Relaxed structures from a DFT study of interstitial C at the Si core of the basal 30° Shockley partial in SiC (P63mc)

They can include metastable forms and reference structures, such as a clean host or a free molecule. Learned potentials proposed many of the starting structures, and made any amorphous part.

The defect in the perfect supercell (C449Si448, charge -1, net moment 1 μB), relaxed in r2SCAN:
897
Lattice="18.6574 -20.1532 -1.5388 18.6574 20.1532 1.5388 0 0 12.3107" pbc="T T T"
Si 17.762 -17.649 -0.009
C 17.765 -15.745 -0.004
Si 15.99 -15.12 -0.004
Si 21.325 -15.124 0
C 15.99 -13.228 -0.003
C 21.324 -13.231 -0.001
Si 14.214 -12.597 -0.003
Si 19.546 -12.601 -0.003
Si 24.879 -12.595 -0.001
C 14.215 -10.701 -0.002
C 19.546 -10.704 -0.002
C 24.878 -10.7 -0.001
Si 10.661 -10.077 -0.001
Si 15.992 -10.08 -0.002
Si 21.323 -10.081 -0.001
Si 26.654 -10.077 -0.001
C 10.663 -8.188 -0.001
C 15.993 -8.19 -0.001
C 21.323 -8.191 -0.001
C 26.653 -8.189 -0.001
Si 7.108 -7.556 0
Si 12.439 -7.558 -0.001
Si 17.77 -7.56 -0.001
Si 23.099 -7.56 -0.001
Si 28.43 -7.557 -0.001
C 7.114 -5.663 0
C 12.443 -5.663 0
C 17.771 -5.665 -0.001
C 23.098 -5.665 -0.001
C 28.427 -5.663 -0.001
Si 5.334 -5.037 0.004
Si 10.665 -5.039 0
Si 15.994 -5.041 -0.001
Si 21.323 -5.041 -0.001
Si 26.651 -5.039 -0.001
Si 31.983 -5.035 -0.001
C 10.67 -3.151 0.001
C 15.996 -3.152 0
C 21.322 -3.152 -0.001
C 26.647 -3.151 -0.001
C 5.344 -3.149 0.002
C 31.975 -3.148 -0.002
Si 3.556 -2.526 0.013
Si 8.892 -2.519 0.002
Si 14.22 -2.52 0
Si 19.546 -2.521 -0.001
Si 24.872 -2.52 -0.001
Si 30.201 -2.518 -0.002
C 3.603 -0.622 -0.001
C 8.903 -0.624 0
C 14.222 -0.625 0.001
C 19.546 -0.626 0
C 24.869 -0.625 -0.001
C 30.187 -0.623 -0.003
Si 10.674 0 0
Si 15.996 -0.001 0
Si 21.321 -0.001 -0.001
C 18.658 -18.287 1.523
Si 20.438 -17.657 1.535
C 15.098 -15.74 1.534
C 20.434 -15.75 1.536
Si 18.657 -15.125 1.533
C 13.324 -13.227 1.536
C 18.657 -13.231 1.535
C 23.992 -13.223 1.54
Si 16.881 -12.6 1.535
Si 22.212 -12.6 1.537
C 11.549 -10.701 1.537
C 16.881 -10.703 1.537
C 22.212 -10.703 1.537
Si 13.326 -10.078 1.537
Si 18.658 -10.081 1.537
Si 23.988 -10.079 1.538
C 7.998 -8.189 1.538
C 13.328 -8.189 1.538
C 18.658 -8.191 1.537
C 23.987 -8.19 1.538
C 29.318 -8.188 1.538
Si 9.774 -7.557 1.538
Si 15.105 -7.559 1.538
Si 20.434 -7.56 1.538
Si 25.764 -7.558 1.538
C 9.779 -5.663 1.539
C 15.107 -5.664 1.538
C 20.434 -5.665 1.538
C 25.762 -5.664 1.538
C 31.092 -5.661 1.538
Si 8 -5.039 1.54
Si 13.33 -5.04 1.539
Si 18.658 -5.041 1.538
Si 23.987 -5.04 1.538
Si 29.317 -5.038 1.538
C 8.009 -3.151 1.541
C 13.333 -3.151 1.539
C 18.659 -3.152 1.538
C 23.984 -3.152 1.537
C 29.311 -3.15 1.537
Si 6.229 -2.52 1.545
Si 11.556 -2.519 1.54
Si 16.883 -2.52 1.538
Si 22.209 -2.52 1.538
Si 27.537 -2.519 1.537
Si 32.869 -2.514 1.536
C 6.255 -0.621 1.545
C 11.561 -0.624 1.54
C 16.883 -0.625 1.539
C 22.207 -0.626 1.538
C 27.53 -0.624 1.537
C 32.842 -0.622 1.537
Si 8.02 0.001 1.541
Si 13.334 -0.001 1.54
Si 18.658 -0.001 1.538
Si 23.983 -0.001 1.537
Si 29.307 -0.001 1.537
Si 34.626 -0.009 1.534
C 2.706 1.915 1.537
C 8.013 1.892 1.541
C 13.334 1.889 1.539
C 18.659 1.887 1.538
C 23.984 1.888 1.537
C 29.31 1.889 1.536
C 34.638 1.886 1.533
Si 4.474 2.54 1.541
Si 9.785 2.521 1.54
Si 15.108 2.52 1.539
Si 20.434 2.52 1.538
Si 25.761 2.52 1.537
Si 31.089 2.518 1.535
C 4.458 4.428 1.54
C 9.782 4.417 1.539
C 15.108 4.414 1.539
C 20.434 4.414 1.538
C 25.762 4.414 1.537
C 31.09 4.415 1.535
Si 8.004 5.041 1.539
Si 13.331 5.039 1.539
Si 18.658 5.039 1.538
Si 23.986 5.039 1.537
Si 29.315 5.038 1.536
C 8 6.929 1.538
C 13.329 6.927 1.539
C 18.658 6.926 1.538
C 23.987 6.927 1.538
C 29.316 6.927 1.537
Si 11.552 7.559 1.539
Si 16.881 7.559 1.539
Si 22.21 7.559 1.538
Si 27.54 7.559 1.537
C 11.55 9.453 1.538
C 16.88 9.451 1.539
C 22.211 9.452 1.538
C 27.541 9.453 1.538
Si 13.328 10.078 1.538
Si 18.657 10.078 1.539
Si 23.988 10.077 1.537
C 13.326 11.966 1.538
C 18.656 11.961 1.538
C 23.99 11.962 1.537
Si 15.104 12.6 1.539
Si 20.434 12.595 1.538
C 15.1 14.492 1.539
C 20.436 14.479 1.536
Si 18.659 15.114 1.532
C 18.664 16.978 1.533
Si 16.889 17.653 1.537
Si 2.914 0.049 1.616
C 1.442 -0.801 2.035
C 18.831 19.392 2.92
Si 17.766 -17.648 3.068
C 17.766 -15.747 3.07
Si 15.99 -15.121 3.072
Si 21.322 -15.124 3.074
C 15.991 -13.229 3.074
C 21.323 -13.231 3.075
Si 14.214 -12.597 3.075
Si 19.546 -12.601 3.074
Si 24.879 -12.595 3.078
C 14.215 -10.702 3.076
C 19.546 -10.704 3.075
C 24.878 -10.7 3.077
Si 10.661 -10.077 3.076
Si 15.992 -10.08 3.075
Si 21.323 -10.081 3.076
Si 26.654 -10.077 3.077
C 10.663 -8.189 3.077
C 15.993 -8.19 3.076
C 21.323 -8.191 3.076
C 26.653 -8.188 3.077
Si 7.109 -7.556 3.078
Si 12.439 -7.558 3.077
Si 17.77 -7.56 3.076
Si 23.099 -7.56 3.076
Si 28.43 -7.557 3.077
C 7.115 -5.665 3.079
C 12.443 -5.663 3.078
C 17.771 -5.665 3.076
C 23.098 -5.665 3.076
C 28.427 -5.663 3.076
Si 5.336 -5.036 3.077
Si 10.666 -5.039 3.078
Si 15.994 -5.041 3.077
Si 21.322 -5.041 3.076
Si 26.651 -5.039 3.076
Si 31.983 -5.035 3.077
C 5.343 -3.153 3.081
C 10.671 -3.151 3.079
C 15.996 -3.151 3.077
C 21.321 -3.152 3.076
C 26.647 -3.151 3.076
C 31.976 -3.148 3.077
Si 3.554 -2.502 3.063
Si 8.894 -2.519 3.081
Si 14.22 -2.52 3.078
Si 19.546 -2.521 3.077
Si 24.872 -2.52 3.076
Si 30.201 -2.518 3.076
C 8.905 -0.623 3.084
C 14.222 -0.625 3.078
C 19.545 -0.626 3.077
C 24.869 -0.625 3.076
C 30.188 -0.624 3.077
C 35.446 -0.623 3.132
Si 5.429 0.008 3.123
Si 10.675 0 3.08
Si 15.996 -0.001 3.078
Si 21.321 -0.001 3.076
Si 26.645 -0.001 3.076
Si 31.966 -0.002 3.078
Si 37.249 -0.031 3.111
C 5.364 1.901 3.084
C 10.673 1.89 3.08
C 15.996 1.888 3.078
C 21.321 1.888 3.076
C 26.647 1.889 3.075
C 31.973 1.889 3.075
Si 7.129 2.529 3.083
Si 12.446 2.52 3.079
Si 17.771 2.52 3.077
Si 23.097 2.52 3.076
Si 28.424 2.52 3.075
Si 33.755 2.515 3.074
C 7.121 4.422 3.08
C 12.445 4.415 3.078
C 17.771 4.414 3.077
C 23.098 4.414 3.076
C 28.425 4.415 3.075
Si 5.34 5.041 3.08
Si 10.668 5.04 3.079
Si 15.995 5.039 3.078
Si 21.322 5.039 3.076
Si 26.65 5.039 3.075
Si 31.981 5.036 3.074
C 10.665 6.928 3.078
C 15.993 6.926 3.078
C 21.322 6.926 3.077
C 26.651 6.927 3.076
Si 8.887 7.559 3.078
Si 14.217 7.559 3.078
Si 19.546 7.559 3.077
Si 24.875 7.559 3.076
Si 30.206 7.557 3.075
C 8.886 9.454 3.077
C 14.215 9.453 3.077
C 19.546 9.451 3.077
C 24.876 9.452 3.077
Si 10.662 10.078 3.077
Si 15.993 10.079 3.077
Si 21.323 10.078 3.078
Si 26.652 10.077 3.077
C 15.991 11.964 3.077
C 21.325 11.961 3.078
Si 12.438 12.598 3.077
Si 17.769 12.599 3.077
Si 23.104 12.593 3.078
C 17.768 14.488 3.077
C 23.112 14.476 3.079
Si 15.996 15.125 3.076
Si 21.334 15.107 3.07
C 15.989 17.013 3.075
C 21.341 16.965 3.062
C 3.722 -0.612 3.161
Si 19.512 17.632 3.151
C 18.65 -18.262 4.616
Si 20.432 -17.642 4.613
C 15.096 -15.734 4.613
C 20.434 -15.743 4.614
Si 18.655 -15.122 4.61
C 13.323 -13.224 4.614
C 18.657 -13.23 4.612
C 23.99 -13.228 4.616
Si 16.88 -12.598 4.613
Si 22.211 -12.6 4.614
C 11.549 -10.7 4.615
C 16.881 -10.702 4.614
C 22.212 -10.704 4.615
Si 13.326 -10.078 4.614
Si 18.658 -10.08 4.614
Si 23.988 -10.079 4.616
C 7.998 -8.188 4.617
C 13.328 -8.189 4.615
C 18.658 -8.19 4.615
C 23.987 -8.19 4.615
C 29.317 -8.188 4.616
Si 9.774 -7.557 4.616
Si 15.105 -7.559 4.615
Si 20.434 -7.56 4.615
Si 25.764 -7.558 4.615
C 9.779 -5.664 4.617
C 15.107 -5.664 4.616
C 20.435 -5.665 4.615
C 25.762 -5.664 4.615
C 31.091 -5.662 4.615
Si 8.001 -5.038 4.617
Si 13.33 -5.04 4.616
Si 18.659 -5.041 4.615
Si 23.986 -5.04 4.615
Si 29.316 -5.038 4.615
C 8.01 -3.152 4.62
C 13.334 -3.151 4.617
C 18.659 -3.152 4.616
C 23.984 -3.152 4.615
C 29.31 -3.15 4.615
Si 6.231 -2.519 4.619
Si 11.557 -2.519 4.618
Si 16.883 -2.52 4.616
Si 22.209 -2.52 4.615
Si 27.535 -2.519 4.615
Si 32.861 -2.519 4.621
C 11.562 -0.624 4.62
C 16.884 -0.625 4.616
C 22.207 -0.626 4.615
C 27.529 -0.624 4.615
C 32.829 -0.623 4.63
Si 2.674 -0.012 4.614
Si 8.035 0.001 4.636
Si 13.335 0 4.618
Si 18.659 -0.001 4.616
Si 23.982 -0.001 4.614
Si 29.305 -0.001 4.615
Si 34.6 0.001 4.643
C 2.671 1.883 4.616
C 8.015 1.892 4.623
C 13.335 1.889 4.618
C 18.659 1.888 4.616
C 23.983 1.888 4.614
C 29.309 1.89 4.614
C 34.635 1.893 4.619
Si 4.45 2.515 4.616
Si 9.786 2.522 4.62
Si 15.109 2.52 4.617
Si 20.434 2.52 4.615
Si 25.76 2.52 4.614
Si 31.088 2.52 4.613
C 4.446 4.413 4.615
C 9.782 4.417 4.618
C 15.108 4.414 4.617
C 20.435 4.414 4.615
C 25.761 4.415 4.614
C 31.089 4.416 4.613
Si 8.004 5.041 4.619
Si 13.331 5.039 4.617
Si 18.659 5.039 4.616
Si 23.986 5.039 4.615
Si 29.315 5.039 4.614
C 8 6.929 4.618
C 13.329 6.927 4.617
C 18.658 6.926 4.616
C 23.987 6.927 4.615
C 29.316 6.928 4.614
Si 11.552 7.559 4.617
Si 16.881 7.559 4.616
Si 22.21 7.559 4.616
Si 27.54 7.559 4.615
C 11.551 9.453 4.616
C 16.88 9.452 4.616
C 22.211 9.452 4.617
C 27.541 9.453 4.616
Si 13.328 10.079 4.616
Si 18.658 10.079 4.616
Si 23.988 10.077 4.617
C 13.326 11.966 4.616
C 18.657 11.964 4.617
C 23.991 11.961 4.619
Si 15.104 12.6 4.615
Si 20.435 12.599 4.616
C 15.101 14.493 4.615
C 20.435 14.487 4.614
Si 18.65 15.109 4.626
Si 16.872 17.644 4.62
C 0.868 -0.623 4.667
C 6.285 -0.624 4.655
C 18.628 16.971 4.659
Si 17.76 -17.631 6.148
C 17.762 -15.735 6.15
Si 15.986 -15.112 6.15
Si 21.321 15.126 6.148
C 21.324 17.015 6.149
Si 21.321 -15.121 6.154
C 15.99 -13.223 6.152
C 21.323 -13.229 6.153
Si 14.213 -12.594 6.152
Si 19.546 -12.598 6.151
Si 24.877 -12.598 6.155
C 14.214 -10.7 6.153
C 19.546 -10.702 6.152
C 24.877 -10.702 6.154
Si 10.66 -10.076 6.154
Si 15.992 -10.079 6.153
Si 21.323 -10.08 6.153
Si 26.654 -10.078 6.155
C 10.663 -8.188 6.155
C 15.993 -8.189 6.154
C 21.323 -8.191 6.154
C 26.652 -8.189 6.154
Si 7.107 -7.554 6.155
Si 12.44 -7.558 6.154
Si 17.77 -7.56 6.154
Si 23.099 -7.559 6.154
Si 28.429 -7.557 6.154
C 7.11 -5.661 6.156
C 12.443 -5.663 6.155
C 17.771 -5.665 6.154
C 23.098 -5.664 6.154
C 28.426 -5.664 6.154
Si 5.33 -5.034 6.154
Si 10.666 -5.039 6.156
Si 15.995 -5.041 6.155
Si 21.323 -5.041 6.154
Si 26.651 -5.04 6.154
Si 31.979 -5.038 6.156
C 10.671 -3.151 6.158
C 15.996 -3.152 6.155
C 21.322 -3.152 6.154
C 26.646 -3.151 6.153
C 31.969 -3.152 6.157
C 5.335 -3.146 6.157
Si 3.552 -2.514 6.153
Si 8.894 -2.519 6.159
Si 14.22 -2.52 6.156
Si 19.546 -2.521 6.154
Si 24.872 -2.52 6.153
Si 30.196 -2.519 6.155
C 3.561 -0.622 6.169
C 8.913 -0.624 6.171
C 14.223 -0.625 6.157
C 19.545 -0.626 6.155
C 24.866 -0.625 6.153
C 30.181 -0.624 6.157
C 35.517 -0.622 6.164
Si 5.341 -0.003 6.164
Si 10.679 0 6.163
Si 15.997 -0.001 6.155
Si 21.321 -0.001 6.154
Si 26.642 0 6.152
Si 31.956 0.001 6.158
Si 37.3 -0.001 6.178
C 5.338 1.888 6.158
C 10.674 1.889 6.159
C 15.997 1.888 6.155
C 21.321 1.888 6.154
C 26.645 1.889 6.152
C 31.97 1.892 6.153
Si 7.115 2.518 6.157
Si 12.447 2.521 6.157
Si 17.772 2.52 6.155
Si 23.097 2.52 6.154
Si 28.422 2.521 6.151
Si 33.75 2.524 6.152
C 7.112 4.415 6.156
C 12.445 4.415 6.156
C 17.771 4.414 6.155
C 23.098 4.414 6.154
C 28.424 4.416 6.152
Si 5.332 5.035 6.155
Si 10.667 5.039 6.157
Si 15.995 5.039 6.155
Si 21.322 5.039 6.154
Si 26.649 5.039 6.153
Si 31.979 5.04 6.151
C 10.665 6.928 6.156
C 15.994 6.927 6.155
C 21.322 6.926 6.155
C 26.651 6.928 6.154
Si 8.887 7.559 6.156
Si 14.217 7.559 6.155
Si 19.546 7.56 6.155
Si 24.875 7.559 6.154
Si 30.205 7.559 6.153
C 8.886 9.453 6.155
C 14.215 9.452 6.155
C 19.546 9.452 6.155
C 24.876 9.452 6.156
Si 10.662 10.077 6.155
Si 15.992 10.078 6.155
Si 21.323 10.079 6.155
Si 26.652 10.078 6.155
C 15.989 11.963 6.155
C 21.323 11.965 6.155
Si 12.438 12.598 6.154
Si 17.767 12.595 6.158
Si 23.099 12.601 6.155
C 17.761 14.481 6.163
C 23.101 14.494 6.155
Si 15.988 15.118 6.158
C 15.975 17.001 6.162
Si 19.541 17.642 6.152
C 18.647 -18.26 7.685
Si 20.429 -17.638 7.694
C 15.092 -15.73 7.685
C 20.431 -15.74 7.693
Si 18.654 -15.112 7.687
C 13.322 -13.223 7.691
C 18.657 -13.223 7.689
C 23.99 -13.228 7.693
Si 16.879 -12.595 7.691
Si 22.211 -12.6 7.693
C 11.548 -10.699 7.693
C 16.88 -10.7 7.692
C 22.211 -10.703 7.693
Si 13.326 -10.077 7.692
Si 18.658 -10.08 7.692
Si 23.988 -10.079 7.693
C 7.997 -8.187 7.694
C 13.328 -8.188 7.693
C 18.658 -8.19 7.693
C 23.987 -8.19 7.693
C 29.316 -8.189 7.693
Si 9.773 -7.556 7.694
Si 15.105 -7.559 7.693
Si 20.435 -7.56 7.693
Si 25.764 -7.558 7.693
C 9.776 -5.662 7.694
C 15.107 -5.664 7.694
C 20.435 -5.665 7.693
C 25.762 -5.664 7.693
C 31.088 -5.665 7.693
Si 7.998 -5.037 7.695
Si 13.331 -5.04 7.694
Si 18.659 -5.041 7.693
Si 23.986 -5.04 7.693
Si 29.314 -5.039 7.693
C 13.334 -3.151 7.695
C 18.659 -3.152 7.693
C 23.984 -3.152 7.693
C 29.306 -3.152 7.692
C 8.002 -3.148 7.696
Si 6.221 -2.517 7.697
Si 11.558 -2.519 7.696
Si 16.883 -2.52 7.694
Si 22.209 -2.52 7.693
Si 27.533 -2.52 7.692
Si 32.862 -2.519 7.693
C 0.883 -0.623 7.706
C 6.228 -0.623 7.704
C 11.566 -0.625 7.699
C 16.884 -0.625 7.694
C 22.207 -0.626 7.693
C 27.521 -0.625 7.691
C 32.849 -0.622 7.691
Si 2.664 -0.004 7.704
Si 8.005 -0.001 7.7
Si 13.337 -0.001 7.697
Si 18.659 -0.001 7.694
Si 23.982 -0.001 7.692
Si 29.294 0 7.689
Si 34.631 0 7.69
C 2.665 1.887 7.696
C 8.004 1.888 7.697
C 13.335 1.889 7.695
C 18.659 1.888 7.694
C 23.983 1.888 7.692
C 29.304 1.891 7.69
C 34.636 1.894 7.689
Si 4.443 2.515 7.696
Si 9.78 2.519 7.696
Si 15.109 2.52 7.694
Si 20.434 2.52 7.693
Si 25.76 2.52 7.692
Si 31.082 2.524 7.688
C 4.444 4.412 7.694
C 9.778 4.415 7.695
C 15.108 4.414 7.694
C 20.435 4.414 7.693
C 25.761 4.415 7.692
C 31.086 4.419 7.689
Si 7.999 5.037 7.695
Si 13.331 5.039 7.695
Si 18.659 5.039 7.694
Si 23.986 5.039 7.693
Si 29.312 5.04 7.691
C 7.999 6.927 7.694
C 13.329 6.927 7.694
C 18.658 6.926 7.694
C 23.986 6.927 7.693
C 29.315 6.929 7.692
Si 11.552 7.559 7.694
Si 16.882 7.559 7.694
Si 22.21 7.56 7.693
Si 27.539 7.559 7.693
C 11.55 9.453 7.694
C 16.881 9.452 7.694
C 22.211 9.453 7.694
C 27.541 9.454 7.694
Si 13.327 10.078 7.694
Si 18.658 10.079 7.694
Si 23.987 10.08 7.694
C 13.324 11.964 7.694
C 18.658 11.963 7.696
C 23.989 11.967 7.694
Si 15.102 12.597 7.694
Si 20.434 12.602 7.693
C 15.096 14.488 7.695
C 20.433 14.496 7.692
Si 18.653 15.12 7.696
C 18.652 17.004 7.702
Si 16.872 17.634 7.695
Si 17.749 -17.611 9.209
C 17.758 -15.723 9.22
Si 15.983 -15.11 9.226
Si 21.321 -15.121 9.234
C 15.987 -13.222 9.229
C 21.323 -13.23 9.232
Si 14.212 -12.594 9.23
Si 19.545 -12.599 9.231
Si 24.878 -12.596 9.231
C 14.214 -10.699 9.231
C 19.546 -10.703 9.231
C 24.877 -10.701 9.231
Si 10.66 -10.076 9.232
Si 15.992 -10.079 9.231
Si 21.323 -10.08 9.232
Si 26.654 -10.077 9.232
C 10.663 -8.188 9.232
C 15.993 -8.189 9.232
C 21.323 -8.191 9.232
C 26.652 -8.189 9.232
Si 7.107 -7.554 9.233
Si 12.439 -7.557 9.232
Si 17.77 -7.56 9.232
Si 23.099 -7.559 9.232
Si 28.429 -7.557 9.232
C 7.11 -5.66 9.234
C 12.442 -5.663 9.233
C 17.771 -5.665 9.232
C 23.098 -5.664 9.232
C 28.426 -5.663 9.232
Si 5.33 -5.034 9.235
Si 10.665 -5.039 9.233
Si 15.995 -5.041 9.232
Si 21.323 -5.041 9.232
Si 26.651 -5.04 9.232
Si 31.979 -5.039 9.231
C 10.669 -3.15 9.234
C 15.996 -3.152 9.233
C 21.322 -3.152 9.232
C 26.646 -3.151 9.232
C 31.97 -3.152 9.229
C 5.335 -3.147 9.235
Si 3.551 -2.515 9.238
Si 8.891 -2.519 9.234
Si 14.221 -2.52 9.234
Si 19.546 -2.521 9.232
Si 24.872 -2.52 9.232
Si 30.196 -2.519 9.229
C 3.552 -0.621 9.249
C 8.901 -0.624 9.234
C 14.224 -0.625 9.235
C 19.546 -0.626 9.232
C 24.867 -0.625 9.232
C 30.174 -0.624 9.222
C 35.515 -0.62 9.222
Si 5.333 -0.003 9.242
Si 10.673 -0.001 9.234
Si 15.998 -0.001 9.233
Si 21.321 -0.001 9.232
Si 26.642 -0.001 9.231
Si 31.944 0.001 9.216
Si 37.303 -0.001 9.226
C 5.335 1.888 9.236
C 10.671 1.889 9.234
C 15.997 1.888 9.233
C 21.321 1.888 9.232
C 26.645 1.889 9.231
C 31.965 1.893 9.223
Si 7.112 2.518 9.235
Si 12.445 2.52 9.233
Si 17.772 2.52 9.233
Si 23.097 2.52 9.232
Si 28.422 2.521 9.23
Si 33.743 2.529 9.22
C 7.111 4.414 9.234
C 12.444 4.415 9.233
C 17.771 4.414 9.232
C 23.098 4.414 9.232
C 28.424 4.416 9.23
Si 5.332 5.035 9.233
Si 10.666 5.038 9.233
Si 15.995 5.039 9.233
Si 21.322 5.039 9.232
Si 26.649 5.039 9.231
Si 31.976 5.042 9.228
C 10.664 6.927 9.233
C 15.994 6.927 9.233
C 21.322 6.926 9.232
C 26.651 6.928 9.231
Si 8.887 7.558 9.232
Si 14.217 7.559 9.233
Si 19.546 7.559 9.232
Si 24.875 7.56 9.232
Si 30.204 7.56 9.231
C 8.885 9.452 9.232
C 14.216 9.452 9.233
C 19.546 9.452 9.233
C 24.876 9.454 9.232
Si 10.662 10.077 9.232
Si 15.993 10.078 9.233
Si 21.322 10.08 9.232
Si 26.652 10.079 9.232
C 15.991 11.964 9.233
C 21.323 11.968 9.232
Si 12.437 12.596 9.232
Si 17.768 12.599 9.234
Si 23.099 12.601 9.233
C 17.765 14.49 9.235
C 23.1 14.494 9.233
Si 15.987 15.116 9.233
Si 21.32 15.121 9.233
C 15.98 17.002 9.233
C 21.322 17.008 9.234
Si 19.538 17.635 9.238
C 18.635 -18.232 10.739
C 32.806 -0.623 10.741
Si 34.563 0.008 10.721
Si 20.434 -17.649 10.77
C 15.098 -15.737 10.767
C 20.433 -15.746 10.772
Si 18.654 -15.122 10.768
C 13.323 -13.225 10.769
C 18.656 -13.229 10.769
C 23.992 -13.224 10.77
Si 16.88 -12.598 10.769
Si 22.212 -12.599 10.771
C 11.549 -10.7 10.77
C 16.88 -10.702 10.77
C 22.212 -10.703 10.77
Si 13.326 -10.077 10.771
Si 18.658 -10.081 10.77
Si 23.988 -10.079 10.771
C 7.998 -8.188 10.771
C 13.328 -8.188 10.771
C 18.658 -8.191 10.771
C 23.987 -8.19 10.771
C 29.317 -8.188 10.771
Si 9.774 -7.556 10.771
Si 15.105 -7.559 10.771
Si 20.434 -7.56 10.771
Si 25.764 -7.558 10.771
C 9.778 -5.663 10.772
C 15.107 -5.664 10.771
C 20.435 -5.665 10.771
C 25.762 -5.664 10.771
C 31.091 -5.662 10.771
Si 7.999 -5.038 10.773
Si 13.33 -5.04 10.771
Si 18.659 -5.041 10.771
Si 23.986 -5.04 10.771
Si 29.316 -5.038 10.771
C 13.333 -3.151 10.772
C 18.659 -3.152 10.771
C 23.984 -3.152 10.771
C 29.31 -3.15 10.77
C 8.006 -3.15 10.773
Si 6.226 -2.519 10.775
Si 11.556 -2.519 10.773
Si 16.883 -2.52 10.772
Si 22.209 -2.52 10.771
Si 27.535 -2.519 10.77
Si 32.863 -2.518 10.765
C 0.869 -0.618 10.767
C 6.245 -0.624 10.769
C 11.561 -0.624 10.773
C 16.884 -0.625 10.772
C 22.207 -0.626 10.771
C 27.528 -0.624 10.77
Si 2.657 -0.002 10.797
Si 8.013 -0.001 10.771
Si 13.335 -0.001 10.772
Si 18.659 -0.001 10.771
Si 23.983 -0.001 10.771
Si 29.304 -0.001 10.768
C 2.667 1.887 10.773
C 8.008 1.889 10.772
C 13.334 1.888 10.772
C 18.659 1.887 10.771
C 23.984 1.888 10.771
C 29.308 1.889 10.768
C 34.625 1.902 10.751
Si 4.446 2.516 10.776
Si 9.782 2.52 10.772
Si 15.109 2.52 10.772
Si 20.434 2.52 10.771
Si 25.76 2.52 10.77
Si 31.086 2.52 10.767
C 4.445 4.413 10.774
C 9.78 4.415 10.772
C 15.108 4.414 10.771
C 20.435 4.414 10.771
C 25.761 4.415 10.77
C 31.089 4.417 10.768
Si 8.001 5.038 10.771
Si 13.331 5.039 10.772
Si 18.659 5.039 10.771
Si 23.986 5.039 10.77
Si 29.314 5.039 10.769
C 7.999 6.928 10.771
C 13.329 6.927 10.771
C 18.658 6.926 10.771
C 23.986 6.927 10.771
C 29.315 6.928 10.77
Si 11.552 7.559 10.771
Si 16.882 7.559 10.772
Si 22.21 7.56 10.771
Si 27.539 7.559 10.77
C 11.55 9.453 10.771
C 16.881 9.452 10.772
C 22.211 9.453 10.771
C 27.541 9.453 10.771
Si 13.327 10.077 10.771
Si 18.658 10.078 10.771
Si 23.987 10.079 10.771
C 13.324 11.964 10.771
C 18.658 11.963 10.771
C 23.988 11.967 10.772
Si 15.102 12.597 10.771
Si 20.433 12.601 10.772
C 15.097 14.488 10.771
C 20.433 14.494 10.772
Si 18.651 15.119 10.775
C 18.651 17.006 10.775
Si 16.87 17.634 10.774
C 35.384 -0.611 12.224
Si 37.125 0.054 12.174
Si 5.368 -0.001 12.307
Si 26.645 -0.001 12.309
Si 31.964 -0.002 12.304
C 5.35 1.893 12.311
C 10.672 1.889 12.311
C 15.996 1.888 12.31
C 21.321 1.888 12.31
C 26.647 1.889 12.309
C 31.972 1.89 12.305
Si 7.122 2.522 12.311
Si 12.446 2.52 12.311
Si 17.771 2.52 12.31
Si 23.097 2.52 12.309
Si 28.424 2.52 12.308
Si 33.752 2.518 12.303
C 7.117 4.417 12.311
C 12.444 4.415 12.311
C 17.771 4.414 12.31
C 23.098 4.414 12.309
C 28.425 4.415 12.308
Si 5.338 5.041 12.309
Si 10.667 5.039 12.311
Si 15.995 5.039 12.31
Si 21.322 5.039 12.309
Si 26.65 5.039 12.309
Si 31.98 5.038 12.307
C 10.665 6.928 12.31
C 15.993 6.926 12.31
C 21.322 6.926 12.31
C 26.651 6.927 12.309
Si 8.887 7.559 12.31
Si 14.217 7.559 12.31
Si 19.546 7.559 12.31
Si 24.875 7.559 12.309
Si 30.205 7.558 12.309
C 8.885 9.453 12.31
C 14.215 9.452 12.31
C 19.546 9.451 12.31
C 24.876 9.452 12.309
Si 10.662 10.077 12.31
Si 15.992 10.077 12.311
Si 21.323 10.078 12.309
Si 26.653 10.078 12.31
C 15.989 11.962 12.31
C 21.324 11.963 12.309
Si 12.438 12.598 12.31
Si 17.767 12.596 12.309
Si 23.099 12.6 12.311
C 17.762 14.481 12.307
C 23.101 14.494 12.312
Si 15.989 15.118 12.309
Si 21.32 15.122 12.315
C 15.982 17.001 12.309
C 21.325 17.012 12.311
Si 19.536 17.631 12.327
